Relaxed structures from a DFT study of these cases:
- a Si dangling bond (backed by two Si and one O) with added SH near the interface of HfO2/SiO2 on Si(001)
- a Si dangling bond (backed by two Si and one O) near the interface of HfO2/SiO2 on Si(001)

They can include metastable forms and reference structures, such as a clean host or a free molecule. Learned potentials proposed many of the starting structures, and made any amorphous part.

A periodic cell (H4Hf33O130SSi122), relaxed in HSE06:
290
Lattice="10.8885 0 0 0 10.8885 0 1.0762 -0.3654 37.9438" pbc="T T T"
O 2.865 2.705 0.157
O 8.329 8.096 0.214
Si 4.038 3.833 0.29
Si 9.469 9.251 0.265
Si 1.603 1.711 0.419
Si 2.011 7.038 0.37
Si 4.111 9.374 0.422
Si 7.207 6.959 0.498
Si 7.513 1.782 0.575
Si 9.181 3.556 0.618
Si 0.25 8.13 1.54
Si 2.833 0.034 1.616
Si 8.488 0 1.71
Si 5.678 2.763 1.657
Si 3.031 5.446 1.711
Si 5.639 8.178 1.742
Si 8.31 5.368 1.796
Si 0.107 2.742 1.851
Si 4.277 1.359 2.973
Si 9.791 6.775 2.988
Si 1.535 9.512 2.995
Si 7.041 9.554 3.041
Si 1.567 4.138 3.059
Si 4.348 6.782 3.12
Si 9.79 1.272 3.187
Si 6.931 4.086 3.156
Si 5.635 0.007 4.372
Si 2.933 2.72 4.365
Si 8.355 2.685 4.427
Si 0.219 5.467 4.425
Si 8.41 8.146 4.357
Si 2.919 8.168 4.375
Si 5.648 5.448 4.528
Si 0.261 10.815 4.486
Si 4.293 9.522 5.748
Si 6.987 1.341 5.766
Si 1.612 1.352 5.775
Si 4.254 4.06 5.79
Si 9.741 4.069 5.759
Si 1.573 6.82 5.763
Si 7.065 6.817 5.792
Si 9.739 9.474 5.783
Si 2.959 -0.003 7.141
Si 8.364 -0.026 7.096
Si 0.22 2.707 7.115
Si 5.641 2.706 7.119
Si 2.912 5.45 7.118
Si 8.401 5.427 7.144
Si 0.211 8.13 7.141
Si 5.668 8.171 7.121
Si 9.722 1.336 8.452
Si 4.321 1.358 8.506
Si 1.567 4.091 8.475
Si 7.006 4.058 8.471
Si 4.297 6.789 8.468
Si 9.751 6.783 8.518
Si 1.579 9.496 8.468
Si 7.032 9.527 8.489
Si 11.062 -0.06 9.787
Si 8.35 2.682 9.825
Si 2.962 2.763 9.818
Si 5.653 5.423 9.825
Si 2.957 8.158 9.837
Si 5.696 0.004 9.853
Si 11.104 5.419 9.866
Si 8.375 8.155 9.856
Si 1.573 1.328 11.024
Si 4.329 4.093 11.245
Si 9.688 4.055 11.167
Si 1.592 6.798 11.197
Si 6.986 6.792 11.185
Si 4.359 9.512 11.183
Si 9.72 9.513 11.241
Si 7.032 1.338 11.267
Si 2.965 0.056 12.387
Si 11.059 2.587 12.367
Si 8.327 5.434 12.533
Si 5.686 2.718 12.633
Si 2.985 5.506 12.581
Si 11.116 8.148 12.559
Si 5.693 8.156 12.606
Si 8.34 -0.063 12.666
Si 1.55 3.966 13.602
Si 1.669 9.578 13.742
Si 4.29 1.297 13.897
Si 9.786 1.303 13.902
Si 9.709 6.791 13.882
Si 7.019 4.11 14.011
Si 4.256 6.929 14.039
Si 7.022 9.454 14.12
Si 10.95 5.126 14.903
Si 2.624 2.487 15.034
Si 0.554 0.164 15.143
Si 8.747 2.962 15.165
Si 3.302 8.807 15.224
Si 5.129 10.399 15.197
Si 5.854 5.762 15.292
Si 8.249 7.822 15.447
O 1.567 1.369 15.566
O 9.889 4.072 15.623
O 7.063 6.753 15.759
H 2.48 5.377 15.987
S 1.46 6.245 16.062
O 3.02 3.303 16.388
O 8.2 2.2 16.502
H 5.423 -0.045 16.589
O 11.2 10.268 16.564
O 5.105 5.398 16.696
O 2.599 8.858 16.737
O 8.932 8.084 16.924
Si 1.298 9.418 17.552
Si 2.576 3.36 17.948
O 6.472 3.551 17.857
Si 7.861 2.73 17.991
O 10.039 5.927 17.998
O 1.053 3.935 18.106
Si 5.308 4.641 18.102
Si 9.811 7.52 18.181
O 11.242 8.271 18.198
O 9.21 3.5 18.485
O 2.687 1.883 18.562
O 3.818 4.2 18.597
Si 10.498 4.504 18.647
O 1.897 10.287 18.772
O 7.447 1.528 18.963
O 5.932 5.557 19.282
Si 2.055 0.797 19.559
O 9.034 7.778 19.612
O 0.573 1.357 19.93
O 6.668 10.103 19.976
O 10.704 4.749 20.218
Si 7.533 0.575 20.251
O 9.132 0.304 20.431
Si 6.364 5.208 20.805
O 2.933 0.631 20.895
Si 10.381 1.078 21.07
O 7.805 4.563 21.099
Si 9.194 8.014 21.212
Hf 5.987 8.828 21.296
O 5.257 4.19 21.444
O 6.354 6.687 21.49
O 7.076 1.229 21.646
O 10.346 8.978 21.615
O 3.237 5.797 21.677
Hf 9.701 4.497 21.831
O 10.011 2.448 21.924
O 4.141 8.266 21.889
O 7.842 8.578 22.025
O 9.308 6.603 22.061
O 2.834 3.188 22.195
Si 3.871 4.407 22.209
O 1.546 7.741 22.157
O 11.023 0.312 22.346
Si 3.005 7.226 22.378
O 5.409 10.289 22.581
Hf 3.126 1.074 22.807
Hf 0.685 9.27 23.134
O 11.266 4.842 23.156
Hf 7.567 6.663 23.316
O 2.581 9.992 23.294
Hf 6.569 0.879 23.534
O 4.887 1.976 23.585
O 1.566 1.854 23.735
O 6.458 5.043 23.829
O 3.827 4.643 23.861
O 8.842 4.897 23.946
Hf 10.42 1.576 23.965
O 8.39 2.015 24.017
O 3.338 7.248 24.05
O 5.872 7.639 24.042
Hf 4.435 9.224 24.125
Hf 1.83 3.866 24.185
Hf 10.412 6.065 24.733
O 11.448 7.861 24.665
O 10.627 10.64 24.741
O 8.71 7.465 24.781
O 6.208 10.185 24.899
Hf 7.487 3.641 25.02
Hf 5.034 5.954 24.996
O 3.7 0.371 25.068
O 10.99 3.102 25.269
O 6.563 1.706 25.54
O 1.363 5.519 25.463
Hf 4.53 2.222 25.722
O 2.703 3.038 25.898
O 5.575 4.042 25.936
Hf 2.146 7.348 26.012
O 3.7 8.808 26.026
O 6.686 6.297 26.337
O 3.744 6.058 26.512
O 8.598 9.792 26.524
O 9.772 6.023 26.609
Hf 6.815 -0.219 26.76
Hf 8.289 7.606 26.784
Hf 10.517 10.453 26.794
O 1.447 0.8 26.86
O 7.975 3.78 26.916
O 1.272 9.148 26.876
Hf 3.01 10.499 26.915
O 9.919 1.481 27.046
Hf 0.927 2.737 27.165
O 4.683 0.919 27.353
O 6.496 8.847 27.567
Hf 6.5 4.942 27.903
O 9.966 7.958 28.023
O 1.934 6.928 28.07
O 7.253 1.162 28.189
O 10.375 3.938 28.207
O 2.231 3.811 28.324
Hf 8.863 2.522 28.384
O 4.9 3.697 28.468
Hf 3.366 5.495 28.494
O 8.014 6.198 28.551
Hf 9.946 5.882 28.748
O 5.207 6.419 28.851
O 2.764 9.742 28.875
O 10.614 10.351 28.873
Hf 0.823 8.533 28.978
Hf 5.588 1.901 29.209
O 0.915 1.891 29.363
O 7.289 3.488 29.416
Hf 5.761 8.356 29.396
O 5.396 10.506 29.655
O 3.722 1.529 29.903
O 11.057 6.957 30.112
Hf 2.35 2.993 30.205
O 9.261 1.89 30.27
O 2.89 5.126 30.379
O 7.37 8.233 30.382
Hf 3.6 10.387 30.528
Hf 10.886 0.506 30.585
O 9.536 4.662 30.768
O 4.408 8.504 30.901
O 0.899 9.376 30.885
O 5.85 2.507 31.25
Hf 7.923 3.257 31.404
O 1.936 0.863 31.608
O 1.062 3.704 31.668
Si 7.711 8.424 31.946
Si 10.581 4.51 31.979
O 3.509 3.405 32.063
O 7.069 4.936 32.097
Hf 11.159 7.88 32.142
O 9.17 7.864 32.198
O 9.877 0.111 32.278
O 2.399 7.23 32.262
O 7.463 9.968 32.326
Si 4.823 2.609 32.517
Hf 2.516 5.204 32.461
O 7.817 1.723 32.638
O 11.241 5.829 32.618
O 3.205 9.854 32.702
O 6.509 7.605 32.766
Si 8.41 0.263 32.929
O 4.24 1.132 32.88
Si 2.733 0.486 32.996
O 4.733 5.97 32.953
Hf 4.056 7.97 32.965
O 9.783 3.602 33.094
Si 6.38 5.956 33.105
O 5.424 3.31 33.858
O 11.182 8.717 33.938
O 1.914 0.788 34.316
O 2.441 5.221 34.42
O 7.187 5.852 34.517
O 8.267 0.076 34.551
Si 9.99 3.44 34.752
O 3.418 7.634 34.821
O 11.513 2.886 35.102
O 3.486 2.524 35.345
O 8.8 2.506 35.271
O 9.628 4.909 35.306
O 9.261 7.459 35.257
Si 5.11 2.785 35.384
Si 2.448 6.468 35.441
Si 10.753 8.136 35.37
O 6.205 1.569 35.52
Si 1.955 1.948 35.458
Si 8.482 6.06 35.486
Si 7.816 1.245 35.566
O 11.831 6.991 35.734
O 5.434 3.782 36.633
O 10.8 9.211 36.616
O 1.871 1.246 36.914
O 2.872 5.896 36.903
O 7.857 5.996 36.982
O 8.15 0.786 37.068
H 10.732 3.61 37.23
H 5.835 9.58 37.156
O 4.103 7.878 37.897
